Relaxed crystal structures

MgCr2Se4 (Fd-3m), relaxed in r2SCAN:
{"group": "Fd-3m", "origin": 2, "cell": {"a": 10.717}, "sites": [["Mg", "8a", 0.125, 0.125, 0.125], ["Cr", "16d", 0.5, 0.5, 0.5], ["Se", "32e", 0.2623, 0.2623, 0.2623]]}

MgCr2Se4 (C2/m), relaxed in r2SCAN:
{"group": "C2/m", "cell": {"a": 13.968, "b": 3.694, "c": 6.402, "beta": 117.6}, "sites": [["Mg", "2a", 0, 0, 0], ["Cr", "4i", 0.2568, 0, 0.2457], ["Se", "4i", 0.1346, 0, 0.8048], ["Se", "4i", 0.3614, 0, 0.6991]]}

TlMn2Se4 (P2/m), relaxed in r2SCAN:
{"group": "P2/m", "cell": {"a": 6.314, "b": 3.676, "c": 7.803, "beta": 90.52}, "sites": [["Tl", "1a", 0, 0, 0], ["Mn", "1c", 0, 0, 0.5], ["Mn", "1h", 0.5, 0.5, 0.5], ["Se", "2m", 0.3307, 0, 0.3222], ["Se", "2n", 0.1677, 0.5, 0.6829]]}

MnGe2Se4 (R-3m), relaxed in r2SCAN:
{"group": "R-3m", "cell": {"a": 3.73, "c": 39.203}, "sites": [["Mn", "3a", 0, 0, 0], ["Ge", "6c", 0, 0, 0.2443], ["Se", "6c", 0, 0, 0.1241], ["Se", "6c", 0, 0, 0.3697]]}

MnGe2Se4 (Pnma), relaxed in r2SCAN:
{"group": "Pnma", "cell": {"a": 13.389, "b": 8.432, "c": 6.325}, "sites": [["Mn", "4a", 0, 0, 0], ["Ge", "4c", 0.2462, 0.25, 0.5052], ["Ge", "4c", 0.4175, 0.25, 0.1053], ["Se", "4c", 0.4278, 0.25, 0.7347], ["Se", "4c", 0.575, 0.25, 0.276], ["Se", "8d", 0.3325, 0.0327, 0.2649]]}

Bi2MnSe4 (C2/m), relaxed in r2SCAN:
{"group": "C2/m", "cell": {"a": 13.313, "b": 4.082, "c": 15.51, "beta": 115.29}, "sites": [["Bi", "4i", 0.2225, 0, 0.3724], ["Bi", "4i", 0.3527, 0, 0.1363], ["Mn", "2a", 0, 0, 0], ["Mn", "2c", 0, 0, 0.5], ["Se", "4i", 0.0131, 0, 0.1726], ["Se", "4i", 0.1647, 0, 0.6769], ["Se", "4i", 0.3432, 0, 0.9565], ["Se", "4i", 0.3986, 0, 0.5535]]}
